Relaxed point defects in SrWO4 (I41/a)

Each is one defect in a periodic cell, named by the atoms that it adds and removes. Nearby atoms may have rearranged, and its site needn't be the most stable one. Unless it was free, the lattice is the bulk crystal's, which may come from another functional.

F in place of one O atom (FO39Sr10W10, charge -1), loosely relaxed in r2SCAN:
60
Lattice="-8.1479 -2.716 5.9669 -8.1479 -2.716 -5.9669 2.716 -8.1479 5.9669" pbc="T T T"
O -6.203 -2.75 -3.518
O -7.408 -5.377 -2.542
Sr -5.458 -6.777 -1.517
W -8.154 -4.097 -1.538
O -6.81 -3.352 -0.647
O -6.887 -8.716 -0.483
O -9.404 -4.856 -0.499
O -3.969 -4.841 -0.524
O -9.435 -7.593 0.462
O -12.289 -6.022 0.485
O -6.89 -6.016 0.5
O -3.891 -2.148 0.456
O -1.395 -0.581 0.518
O -4.014 -7.544 0.554
Sr -5.412 -4.018 1.41
Sr -10.918 -9.546 1.54
Sr -5.432 -9.499 1.492
W -13.58 -6.761 1.481
W -8.163 -6.821 1.469
W -2.724 -6.782 1.528
Sr -10.801 -4.043 1.52
W -2.683 -1.351 1.497
F -7.63 -3.286 1.966
O -8.914 -10.946 2.476
O -7.371 -8.09 2.451
O -1.957 -8.068 2.51
O -12.803 -7.998 2.507
O -8.963 -5.615 2.514
O -3.488 -5.496 2.517
O -1.943 -2.639 2.506
O -6.149 -5.431 3.427
O -4.745 -2.581 3.433
O -6.225 -10.951 3.468
O -10.078 -8.064 3.476
O -4.694 -8.086 3.508
O -11.646 -5.489 3.483
O -0.764 -5.53 3.471
O -11.537 -10.725 3.681
W -10.848 -6.773 4.448
W -5.484 -6.761 4.426
Sr -8.122 -4.027 4.391
W -10.863 -12.161 4.492
Sr -8.125 -9.536 4.537
Sr -2.735 -9.494 4.539
W -0.038 -6.785 4.528
Sr -2.745 -4.063 4.481
O -6.862 -7.456 5.303
O -9.567 -5.998 5.432
O -12.156 -12.946 5.453
O -9.524 -11.518 5.491
O -1.33 -7.545 5.513
O -4.219 -6.091 5.509
O -6.708 -4.81 6.447
O -9.618 -8.737 6.473
O -6.861 -10.218 6.657
O -3.75 -9.104 6.918
Sr -8.143 -6.8 7.41
W -5.438 -9.414 7.515
O -6.066 -7.888 8.221
O -7.414 -10.798 9.553

F in place of one O atom (FO111Sr28W28, charge +1), relaxed in r2SCAN:
168
Lattice="0 -5.432 -11.9339 -2.716 13.5799 -5.9669 13.5799 -2.716 5.9669" pbc="T T T"
O 0.764 5.499 -15.44
O -0.784 8.049 -15.427
O -1.941 5.508 -14.404
O 3.49 5.512 -14.434
Sr 0.007 -1.351 -13.416
Sr 0.011 4.053 -13.436
Sr 5.435 4.086 -13.416
W 2.718 6.787 -13.444
O 1.448 5.998 -12.457
O 1.461 0.59 -12.441
O 4.022 2.12 -12.441
O 6.865 6.024 -12.423
O -1.426 7.555 -12.406
O 3.983 7.56 -12.441
O 1.44 -2.123 -11.423
O 4.009 -0.594 -11.426
O 1.453 3.3 -11.432
O 6.883 3.294 -11.426
O -1.441 4.846 -11.438
O 4.011 4.835 -11.431
O 9.429 4.861 -11.407
O 1.396 8.73 -11.421
O -1.522 10.209 -11.296
Sr 5.458 1.345 -10.453
Sr 0.008 1.359 -10.452
Sr 0.082 6.693 -10.478
Sr -0.005 -4.055 -10.424
Sr 5.42 -4.069 -10.439
W 2.721 -1.355 -10.436
Sr 10.864 1.355 -10.422
W 2.743 4.051 -10.441
W 8.149 4.077 -10.429
Sr 5.422 6.795 -10.441
O 8.921 -2.634 -9.456
O 7.389 -0.075 -9.466
O 3.511 2.77 -9.456
O 3.437 8.223 -9.45
O 3.477 -2.642 -9.446
O 1.945 -0.084 -9.443
O 8.929 2.806 -9.438
O 1.977 5.328 -9.443
O 7.377 5.356 -9.442
F -1.889 8.023 -9.437
O -1.019 10.523 -8.57
O 4.648 -5.514 -8.454
O -0.751 5.351 -8.452
O 6.182 8.23 -8.452
O 0.759 -2.645 -8.422
O 6.194 -2.633 -8.445
O 11.639 -2.637 -8.444
O 4.665 -0.083 -8.45
O 10.097 -0.079 -8.449
O 0.782 2.789 -8.449
O 6.216 2.794 -8.445
O 4.679 5.347 -8.439
O 10.108 5.375 -8.403
O 0.709 8.148 -8.422
Sr 2.703 -4.087 -7.465
Sr 8.137 -4.062 -7.455
W 5.417 -1.364 -7.451
W 10.865 -1.359 -7.457
W -0.022 -1.344 -7.469
Sr 2.723 1.35 -7.458
Sr 8.152 1.355 -7.456
W 0.014 4.067 -7.46
Sr 8.139 6.812 -7.468
W -0.064 9.437 -7.468
W 5.406 9.514 -7.474
W 10.853 -6.774 -7.443
W 5.454 4.072 -7.45
W 10.883 4.077 -7.442
Sr 2.734 6.764 -7.443
O 12.142 -6.012 -6.461
O 4.126 -2.132 -6.465
O 9.581 -2.121 -6.469
O 6.699 -0.591 -6.467
O 12.142 -0.585 -6.468
O 4.171 3.302 -6.465
O 1.29 4.834 -6.466
O 6.735 4.846 -6.458
O -1.303 8.652 -6.451
O 4.135 8.74 -6.478
O 1.197 10.297 -6.537
O 1.261 -0.618 -6.447
O 9.59 3.346 -6.44
O 9.575 -4.837 -5.464
O 6.674 -3.304 -5.456
O 12.139 -3.297 -5.465
O 4.148 0.581 -5.457
O 9.581 0.6 -5.458
O 1.284 2.124 -5.46
O 6.72 2.127 -5.458
O 1.279 7.56 -5.467
O 6.727 7.573 -5.456
O -1.279 11.43 -5.498
O -1.266 5.986 -5.44
O 4.187 6.013 -5.444
O 9.63 6.136 -5.341
W 5.393 -4.073 -4.471
W 10.856 -4.064 -4.479
Sr 8.145 -1.358 -4.481
Sr 2.71 -1.343 -4.466
W 0.007 1.362 -4.465
W 5.434 1.354 -4.477
W 10.863 1.365 -4.473
Sr 2.726 4.067 -4.472
Sr 8.14 4.057 -4.461
W 0.011 6.78 -4.467
W 5.465 6.788 -4.459
Sr 2.712 9.505 -4.487
Sr 8.091 9.59 -4.506
W -0.011 12.209 -4.491
W 10.814 6.857 -4.266
O 11.626 -5.341 -3.485
O 4.593 -2.814 -3.471
O 10.085 -2.789 -3.485
O 0.786 0.091 -3.465
O 6.201 0.081 -3.48
O 11.636 0.088 -3.488
O 4.67 2.632 -3.482
O 10.096 2.645 -3.472
O 0.792 5.513 -3.474
O 6.281 5.534 -3.459
O -0.763 8.06 -3.484
O 4.697 8.071 -3.48
O 10.044 8.266 -3.539
O 6.18 10.958 -3.481
O 9.212 5.717 -2.614
O 7.344 -2.798 -2.503
O 12.813 -2.768 -2.495
O 3.473 0.053 -2.475
O 8.91 0.084 -2.483
O 1.954 2.635 -2.478
O 7.395 2.662 -2.467
O 3.515 5.513 -2.492
O 1.97 8.066 -2.488
O 7.428 8.117 -2.464
Sr 5.427 -1.359 -1.497
Sr 10.862 -1.348 -1.499
W 2.716 1.352 -1.492
W 8.14 1.356 -1.488
Sr 5.428 4.07 -1.491
W 2.74 6.787 -1.499
W 8.235 6.829 -1.537
Sr 10.848 9.594 -1.459
Sr 10.866 3.952 -1.417
O 6.986 5.977 -0.587
O 12.262 -4.811 -0.532
O 9.397 -3.284 -0.522
O 1.438 0.598 -0.488
O 6.854 0.591 -0.511
O 12.3 0.597 -0.513
O 3.998 2.117 -0.51
O 9.419 2.104 -0.48
O 9.447 7.615 -0.495
O 6.849 -2.122 0.498
O 12.307 -2.114 0.507
O 3.989 -0.598 0.5
O 9.416 -0.594 0.506
O 6.87 3.306 0.505
O 9.437 4.842 0.483
W 8.125 -1.349 1.49
Sr 10.867 1.335 1.517
W 8.157 4.074 1.483
O 7.363 -0.066 2.479
O 12.821 -0.072 2.488
O 11.622 -2.613 3.489
O 10.082 -0.067 3.5

F in place of one O atom (FO111Sr28W28, atomic moments summing to 0.9 μB), relaxed in r2SCAN:
168
Lattice="0 -5.432 -11.9339 -2.716 13.5799 -5.9669 13.5799 -2.716 5.9669" pbc="T T T"
O 0.773 5.51 -15.428
O -0.767 8.067 -15.428
O -1.949 5.491 -14.439
O 3.498 5.518 -14.431
Sr 0.001 4.072 -13.439
Sr 5.438 4.085 -13.424
W 2.727 6.794 -13.438
O 1.458 6.001 -12.455
O -1.4 7.524 -12.481
O 1.446 0.591 -12.442
O 4.006 2.127 -12.44
O 6.866 6.03 -12.431
O 4.007 7.556 -12.444
O 1.439 -2.122 -11.427
O 4.001 -0.59 -11.428
O 1.447 3.304 -11.437
O 6.873 3.31 -11.427
O -1.433 4.837 -11.433
O 4.009 4.837 -11.43
O 9.423 4.863 -11.421
O 1.46 8.721 -11.443
O -1.332 10.165 -11.235
Sr 0.007 1.364 -10.455
Sr 0.056 6.746 -10.49
Sr 0.001 -4.068 -10.435
Sr 5.424 -4.069 -10.439
W 2.72 -1.357 -10.437
Sr 5.447 1.354 -10.448
W 2.731 4.062 -10.445
W 8.148 4.084 -10.434
Sr 5.436 6.793 -10.436
F -1.986 7.86 -9.684
O 8.922 -2.632 -9.46
O 7.387 -0.074 -9.46
O 3.496 2.78 -9.456
O 1.965 5.342 -9.452
O 3.483 -2.637 -9.445
O 1.947 -0.081 -9.447
O 8.919 2.803 -9.448
O 7.379 5.359 -9.44
O 3.474 8.223 -9.447
O 11.638 -2.633 -8.453
O 10.096 -0.079 -8.455
O 0.78 2.796 -8.455
O -0.752 5.356 -8.455
O 0.707 8.22 -8.46
O 4.66 -5.506 -8.448
O 0.768 -2.642 -8.441
O 6.203 -2.633 -8.448
O 4.666 -0.078 -8.448
O 6.205 2.795 -8.446
O 4.663 5.352 -8.445
O 10.101 5.356 -8.441
O 6.205 8.226 -8.447
O -0.841 10.729 -8.438
Sr 8.145 -4.064 -7.459
W 5.432 -1.358 -7.456
W 10.866 -1.356 -7.464
W -0.01 -1.341 -7.484
Sr 2.718 1.349 -7.453
Sr 8.153 1.363 -7.456
W 0.01 4.074 -7.465
W 5.434 4.073 -7.456
W 10.877 4.061 -7.474
Sr 2.718 6.786 -7.456
W 5.425 9.507 -7.47
W 10.857 -6.766 -7.449
Sr 2.69 -4.072 -7.427
Sr 8.176 6.783 -7.422
W -0.013 9.499 -7.437
O 12.147 -6.005 -6.466
O 4.153 -2.127 -6.465
O 9.587 -2.126 -6.475
O 1.267 -0.611 -6.458
O 6.714 -0.588 -6.471
O 12.146 -0.585 -6.477
O 4.153 3.302 -6.469
O 9.604 3.308 -6.46
O 1.286 4.844 -6.47
O 6.709 4.843 -6.462
O -1.303 8.706 -6.479
O 4.146 8.741 -6.477
O 1.28 10.279 -6.471
O 9.585 -4.839 -5.466
O 6.713 -3.302 -5.457
O 12.145 -3.299 -5.468
O 4.153 0.585 -5.462
O 9.589 0.579 -5.473
O 1.283 2.137 -5.47
O 6.714 2.125 -5.465
O -1.278 6.011 -5.466
O 4.158 6.021 -5.455
O 1.272 7.566 -5.477
O 6.698 7.578 -5.467
O -1.274 11.447 -5.48
O 9.508 6.043 -5.327
W 5.431 -4.073 -4.473
W 10.866 -4.07 -4.479
Sr 2.697 -1.372 -4.464
Sr 8.151 -1.356 -4.479
W 0.004 1.374 -4.475
W 5.434 1.357 -4.477
W 10.865 1.351 -4.48
Sr 2.722 4.073 -4.476
Sr 8.163 4.083 -4.472
W 0 6.788 -4.481
W 5.439 6.793 -4.469
Sr 2.722 9.509 -4.479
Sr 8.113 9.557 -4.497
W 0.001 12.22 -4.484
W 10.789 6.892 -4.367
O 10.058 8.323 -3.588
O 11.633 -5.349 -3.488
O 4.642 -2.806 -3.481
O 10.095 -2.792 -3.488
O 0.783 0.113 -3.475
O 6.207 0.082 -3.483
O 11.638 0.074 -3.494
O 4.665 2.637 -3.486
O 10.082 2.606 -3.471
O 0.776 5.516 -3.489
O 6.228 5.526 -3.475
O -0.77 8.068 -3.495
O 4.67 8.074 -3.481
O 6.191 10.962 -3.483
O 7.368 -2.799 -2.498
O 12.819 -2.763 -2.506
O 3.484 0.074 -2.475
O 8.913 0.075 -2.479
O 1.954 2.647 -2.478
O 7.387 2.65 -2.472
O 3.494 5.514 -2.486
O 9.038 5.61 -2.516
O 1.953 8.071 -2.487
O 7.393 8.095 -2.474
Sr 5.436 -1.354 -1.497
Sr 10.866 -1.352 -1.5
W 2.718 1.362 -1.491
W 8.151 1.36 -1.492
Sr 10.868 4.031 -1.489
Sr 0.005 4.08 -1.491
Sr 5.432 4.074 -1.495
W 2.725 6.793 -1.497
W 8.173 6.818 -1.499
Sr 10.847 9.551 -1.494
O 12.281 -4.814 -0.545
O 9.412 -3.284 -0.519
O 1.438 0.601 -0.498
O 6.869 0.595 -0.504
O 12.3 0.599 -0.516
O 3.998 2.13 -0.502
O 9.431 2.125 -0.498
O 6.904 6.008 -0.527
O 9.427 7.605 -0.496
O 6.865 -2.118 0.496
O 12.305 -2.107 0.498
O 3.997 -0.587 0.497
O 9.427 -0.583 0.502
O 6.869 3.308 0.502
O 9.431 4.845 0.486
W 8.139 -1.344 1.488
Sr 10.866 1.355 1.494
W 8.153 4.078 1.483
Sr 10.857 6.792 1.484
O 7.373 -0.063 2.477
O 12.815 -0.059 2.478
O 11.623 -2.6 3.483
O 10.088 -0.056 3.492

F in place of one O atom (FO39Sr10W10, atomic moments summing to 0.9 μB), relaxed in HSE06:
60
Lattice="-8.1479 -2.716 5.9669 -8.1479 -2.716 -5.9669 2.716 -8.1479 5.9669" pbc="T T T"
O -6.195 -2.776 -3.505
O -7.407 -5.345 -2.504
Sr -5.452 -6.756 -1.506
W -8.152 -4.072 -1.503
O -6.84 -3.337 -0.559
O -6.878 -8.7 -0.491
O -9.419 -4.833 -0.499
O -3.981 -4.841 -0.536
O -9.426 -7.574 0.496
O -3.973 -7.573 0.508
O -12.32 -6.01 0.477
O -6.878 -6.022 0.508
O -3.975 -2.128 0.5
O -1.428 -0.601 0.512
Sr -5.377 -4.104 1.438
Sr -10.876 -9.533 1.497
Sr -5.437 -9.508 1.493
W -13.58 -6.774 1.486
W -8.153 -6.802 1.483
W -2.702 -6.808 1.503
Sr -10.845 -4.056 1.496
W -2.722 -1.344 1.493
F -7.429 -2.991 2.242
O -8.928 -10.937 2.478
O -7.376 -8.066 2.472
O -1.915 -8.064 2.498
O -12.789 -8.02 2.485
O -8.931 -5.551 2.488
O -3.472 -5.53 2.483
O -1.981 -2.623 2.491
O -11.702 -11 3.505
O -6.206 -10.933 3.494
O -10.096 -8.085 3.475
O -4.654 -8.072 3.476
O -11.624 -5.495 3.48
O -6.174 -5.479 3.466
O -0.764 -5.498 3.507
O -4.737 -2.631 3.479
W -10.86 -6.793 4.438
W -5.428 -6.78 4.436
W -10.883 -12.227 4.505
Sr -8.123 -9.512 4.509
Sr -2.739 -9.507 4.506
W 0.022 -6.766 4.476
Sr -8.143 -4.12 4.48
Sr -2.723 -4.071 4.484
O -1.233 -7.587 5.444
O -6.717 -7.529 5.397
O -9.587 -6.034 5.43
O -12.173 -13.015 5.453
O -9.59 -11.453 5.464
O -4.154 -6.06 5.459
O -9.595 -8.741 6.481
O -6.707 -4.839 6.478
O -6.791 -10.245 6.604
O -4.046 -8.852 6.669
Sr -8.184 -6.759 7.436
W -5.507 -9.403 7.559
O -6.235 -7.976 8.338
O -7.251 -10.672 9.426

F in place of one O atom (FO39Sr10W10, charge -1), relaxed in HSE06:
60
Lattice="-8.1479 -2.716 5.9669 -8.1479 -2.716 -5.9669 2.716 -8.1479 5.9669" pbc="T T T"
O -6.194 -2.749 -3.524
O -7.415 -5.372 -2.539
Sr -5.456 -6.779 -1.524
W -8.154 -4.096 -1.539
O -6.813 -3.355 -0.652
O -6.886 -8.724 -0.487
O -9.402 -4.851 -0.505
O -3.97 -4.834 -0.527
O -9.434 -7.589 0.467
O -12.29 -6.029 0.486
O -6.892 -6.025 0.502
O -3.886 -2.142 0.462
O -1.394 -0.587 0.526
O -4.013 -7.54 0.559
Sr -5.419 -4.013 1.41
Sr -10.919 -9.553 1.54
Sr -5.431 -9.499 1.493
W -13.579 -6.758 1.48
W -8.162 -6.824 1.468
W -2.726 -6.781 1.53
Sr -10.795 -4.035 1.519
W -2.68 -1.351 1.498
F -7.633 -3.275 1.97
O -7.376 -8.091 2.445
O -8.907 -10.95 2.473
O -1.964 -8.061 2.509
O -12.808 -7.994 2.501
O -8.956 -5.618 2.509
O -3.481 -5.496 2.514
O -1.948 -2.637 2.502
O -6.142 -5.435 3.431
O -4.755 -2.577 3.436
O -6.219 -10.951 3.473
O -10.087 -8.063 3.481
O -4.698 -8.085 3.514
O -11.638 -5.492 3.486
O -0.753 -5.532 3.479
O -11.536 -10.739 3.678
W -10.85 -6.774 4.449
W -5.483 -6.762 4.427
Sr -8.123 -4.032 4.392
W -10.862 -12.163 4.494
Sr -8.123 -9.535 4.543
Sr -2.735 -9.495 4.545
W -0.034 -6.787 4.529
Sr -2.742 -4.063 4.48
O -6.862 -7.448 5.295
O -12.156 -12.941 5.447
O -9.571 -6.006 5.43
O -9.531 -11.526 5.492
O -1.326 -7.539 5.508
O -4.22 -6.097 5.504
O -9.624 -8.742 6.479
O -6.704 -4.802 6.452
O -6.867 -10.215 6.66
O -3.754 -9.105 6.921
Sr -8.138 -6.803 7.41
W -5.445 -9.406 7.502
O -6.062 -7.883 8.211
O -7.424 -10.805 9.564

Y in place of one Sr atom (O112Sr27W28Y, charge +1), relaxed in r2SCAN:
168
Lattice="0 -5.432 -11.9339 -2.716 13.5799 -5.9669 13.5799 -2.716 5.9669" pbc="T T T"
W -0.045 6.838 -16.419
O -0.884 8.182 -15.524
O 0.734 5.582 -15.413
O -1.937 5.576 -14.473
O 3.474 5.516 -14.421
Sr -0.004 -1.341 -13.432
W 2.709 1.349 -13.416
Sr -0.007 4.088 -13.43
W 2.708 6.799 -13.436
O -1.441 7.578 -12.497
O 1.438 0.557 -12.421
O 3.995 2.116 -12.434
O 1.436 6.028 -12.442
O 6.926 6.012 -12.386
O 3.994 7.562 -12.449
O -1.437 10.273 -11.454
O 3.929 -0.623 -11.437
O 1.437 3.303 -11.442
O 6.933 3.345 -11.439
O 4 4.839 -11.434
O -1.445 4.859 -11.444
O 1.444 8.737 -11.433
O 1.328 -2.245 -11.331
O 9.536 4.963 -11.333
Sr -0.001 1.376 -10.45
Y 0.002 -4.072 -10.443
Sr 5.457 -4.069 -10.433
W 2.672 -1.405 -10.436
W 8.146 -1.349 -10.444
Sr 5.431 1.36 -10.441
W 2.716 4.069 -10.448
W 8.191 4.125 -10.438
Sr -0.001 6.79 -10.446
Sr 5.41 6.79 -10.437
O 8.918 -2.628 -9.455
O 7.381 -0.067 -9.454
O 3.478 2.785 -9.457
O 1.945 5.346 -9.459
O -1.95 8.225 -9.475
O 3.492 -2.626 -9.429
O 1.925 -0.127 -9.44
O 8.938 2.846 -9.443
O 7.374 5.348 -9.432
O 3.491 8.231 -9.448
O 0.733 -2.741 -8.555
O 10.132 5.46 -8.559
O 4.639 -5.507 -8.465
O 11.634 -2.625 -8.45
O -0.769 5.345 -8.451
O 0.771 8.225 -8.454
O 6.236 8.227 -8.462
O -0.771 10.781 -8.458
O 6.207 -2.633 -8.442
O 4.666 -0.074 -8.444
O 10.094 -0.061 -8.449
O 0.766 2.78 -8.445
O 6.197 2.795 -8.448
O 4.659 5.351 -8.447
Sr 2.736 -4.069 -7.455
Sr 8.16 -4.062 -7.452
W 0.005 -1.421 -7.538
W 5.437 -1.352 -7.454
W 10.863 -1.345 -7.462
Sr 2.719 1.352 -7.458
Sr 8.141 1.371 -7.46
W -0.001 4.066 -7.459
W 5.427 4.072 -7.456
W 10.858 4.141 -7.541
Sr 2.711 6.784 -7.457
Sr 8.13 6.787 -7.455
W 0.003 9.506 -7.465
W 5.448 9.499 -7.466
W 10.926 -6.783 -7.379
O 9.58 3.384 -6.553
O 4.158 -2.125 -6.464
O 9.587 -2.115 -6.47
O 1.28 -0.661 -6.547
O 6.714 -0.58 -6.463
O 12.144 -0.578 -6.472
O 4.148 3.3 -6.468
O 1.278 4.831 -6.468
O 6.706 4.845 -6.468
O -1.281 8.738 -6.479
O 4.166 8.735 -6.477
O 1.281 10.277 -6.475
O 12.245 -6.057 -6.361
O 9.632 -4.865 -5.475
O 6.722 -3.306 -5.458
O 12.134 -3.298 -5.491
O 9.581 0.616 -5.476
O 1.287 2.098 -5.454
O 6.707 2.135 -5.455
O -1.28 6.023 -5.466
O 4.15 6.021 -5.46
O 9.587 6.03 -5.487
O 1.277 7.559 -5.467
O 6.712 7.562 -5.461
O -1.267 11.451 -5.492
O 4.142 0.587 -5.448
W 5.436 -4.071 -4.472
W 10.914 -4.118 -4.483
Sr 2.714 -1.359 -4.475
Sr 8.159 -1.355 -4.473
W -0.004 1.349 -4.466
W 5.426 1.362 -4.468
W 10.866 1.366 -4.481
Sr 2.714 4.068 -4.472
Sr 8.148 4.085 -4.476
W -0.001 6.792 -4.475
W 5.429 6.793 -4.473
W 10.865 6.794 -4.491
Sr 2.704 9.507 -4.477
Sr 8.147 9.509 -4.476
O 11.755 -5.459 -3.587
O 10.136 -2.861 -3.479
O 4.666 -2.791 -3.485
O 0.763 0.068 -3.479
O 6.181 0.077 -3.475
O 11.628 0.077 -3.495
O 4.649 2.629 -3.47
O 10.092 2.649 -3.5
O 0.769 5.511 -3.485
O 6.199 5.516 -3.48
O -0.766 8.079 -3.491
O 4.657 8.072 -3.484
O 10.095 8.079 -3.506
O 6.212 10.948 -3.472
O 12.802 -2.852 -2.531
O 7.398 -2.796 -2.481
O 8.917 0.076 -2.477
O 7.378 2.64 -2.48
O 3.479 5.509 -2.478
O 8.921 5.534 -2.477
O 1.94 8.063 -2.469
O 7.381 8.082 -2.48
O 3.411 0.073 -2.398
O 1.93 2.629 -2.425
Sr 5.435 -1.363 -1.488
Sr 10.87 -1.361 -1.49
W 8.145 1.359 -1.491
Sr 5.427 4.075 -1.492
Sr 10.865 4.072 -1.498
W 8.15 6.809 -1.484
Sr 5.432 9.509 -1.493
Sr 10.868 9.489 -1.499
W 2.655 1.353 -1.411
O 12.304 -4.855 -0.56
O 9.434 -3.306 -0.502
O 6.864 0.591 -0.499
O 12.303 0.581 -0.498
O 9.423 2.128 -0.501
O 6.864 6.04 -0.503
O 9.424 7.598 -0.492
O 1.332 0.627 -0.397
O 3.936 2.14 -0.447
O 6.869 -2.127 0.513
O 12.302 -2.141 0.509
O 3.953 -0.564 0.491
O 9.437 -0.592 0.518
O 6.86 3.317 0.504
O 9.421 4.853 0.494
W 8.153 -1.361 1.5
Sr 10.867 1.361 1.495
Sr 10.864 6.777 1.48
O 7.401 -0.075 2.496
O 12.814 -0.085 2.495
O 11.648 -2.63 3.541
O 10.17 -0.072 3.567

Y in place of one Sr atom (O40Sr9W10Y, atomic moments summing to 0.9 μB), relaxed in HSE06:
60
Lattice="-8.1479 -2.716 5.9669 -8.1479 -2.716 -5.9669 2.716 -8.1479 5.9669" pbc="T T T"
O -6.288 -2.7 -3.589
O -7.351 -5.285 -2.542
W -8.155 -4.018 -1.58
Sr -5.444 -6.768 -1.493
O -9.443 -4.76 -0.6
O -6.89 -3.302 -0.557
O -3.986 -4.877 -0.51
O -6.767 -8.75 -0.405
O -9.371 -7.531 0.478
O -12.318 -6.041 0.497
O -6.876 -5.994 0.476
O -4.095 -7.676 0.584
O -4.047 -2.147 0.577
O -1.213 -0.42 0.7
Y -5.462 -9.555 1.486
Sr -10.866 -9.522 1.485
W -2.753 -6.86 1.482
W -13.609 -6.758 1.489
W -8.092 -6.809 1.48
Sr -10.83 -4.077 1.5
Sr -5.411 -4.019 1.489
W -2.684 -1.315 1.483
O -8.96 -10.833 2.402
O -7.272 -8.149 2.376
O -1.882 -2.689 2.407
O -1.93 -8.073 2.486
O -12.829 -8.011 2.488
O -8.88 -5.553 2.47
O -3.477 -5.579 2.481
O -7.413 -2.638 2.481
O -6.144 -10.816 3.423
O -4.702 -8.178 3.369
O -6.201 -5.57 3.42
O -10.095 -8.041 3.471
O -11.656 -5.52 3.479
O -11.656 -10.952 3.551
O -0.667 -5.495 3.565
O -4.755 -2.656 3.605
Sr -8.194 -9.545 4.418
W -5.42 -6.859 4.373
Sr -2.689 -4.044 4.409
Sr -2.669 -9.506 4.519
W -10.878 -6.789 4.472
Sr -8.155 -4.072 4.526
W -10.928 -12.222 4.562
W 0.074 -6.774 4.553
O -4.129 -6.119 5.346
O -6.699 -7.575 5.383
O -9.591 -6.014 5.43
O -9.643 -11.456 5.531
O -1.228 -7.541 5.483
O -12.235 -12.952 5.571
O -6.666 -4.865 6.448
O -6.743 -10.25 6.485
O -9.655 -8.785 6.451
O -4.169 -8.757 6.47
Sr -8.173 -6.803 7.435
W -5.448 -9.504 7.461
O -6.185 -8.212 8.445
O -7.358 -10.772 9.514
